Relaxed surfaces of SnRhTe (P21/c)

Miller indices refer to the conventional cell with roughly a = 6.7 Å, b = 6.6 Å, c = 6.8 Å, beta = 116.8°. A slab's termination, or an adsorbate's site, needn't be the most stable one. Unless it was free, the lattice is the bulk crystal's, which may come from another functional.

A (100) slab (8 Rh, 8 Sn and 8 Te atoms), relaxed in r2SCAN+rVV10:
24
Lattice="6.6199 0 0 0 6.7868 0 0 0 24.3956" pbc="T T F"
Te 2.481 3.175 7.152
Te 0.829 6.569 7.152
Rh 3.215 0.761 7.941
Rh 0.095 4.154 7.941
Sn 5.608 1.772 8.281
Sn 4.322 5.165 8.281
Sn 2.305 1.646 10.139
Sn 1.005 5.039 10.139
Rh 6.595 2.676 10.616
Rh 3.335 6.07 10.616
Te 5.759 0.198 11.267
Te 4.171 3.591 11.267
Te 0.861 2.852 13.128
Te 2.449 6.245 13.128
Rh 0.025 0.373 13.78
Rh 3.285 3.766 13.78
Sn 4.315 1.404 14.256
Sn 5.615 4.797 14.256
Sn 1.012 1.277 16.114
Sn 2.298 4.671 16.114
Rh 3.405 2.288 16.454
Rh 6.525 5.682 16.454
Te 5.791 3.267 17.244
Te 4.139 6.661 17.244

A (001) slab (8 Rh, 8 Sn and 8 Te atoms), relaxed in r2SCAN+rVV10:
24
Lattice="6.6199 0 0 0 6.6941 0 0 0 24.833" pbc="T T F"
Te 4.109 3.445 7.238
Sn 5.489 0.102 7.599
Rh 6.476 2.428 7.919
Rh 3.271 5.705 8.19
Sn 2.243 1.446 8.299
Te 0.801 4.799 8.517
Te 5.76 1.889 10.307
Sn 4.302 5.132 10.433
Rh 3.333 0.875 10.688
Rh 0.01 4.215 11.123
Sn 1.03 6.617 11.367
Te 2.447 3.206 11.604
Te 4.172 0.396 13.229
Sn 5.59 3.679 13.466
Rh 6.61 6.081 13.71
Rh 3.287 2.728 14.145
Sn 2.318 5.165 14.4
Te 0.86 1.713 14.526
Te 5.819 5.498 16.316
Sn 4.377 2.156 16.534
Rh 3.349 4.592 16.643
Rh 0.144 1.175 16.914
Sn 1.131 3.5 17.234
Te 2.511 0.158 17.595
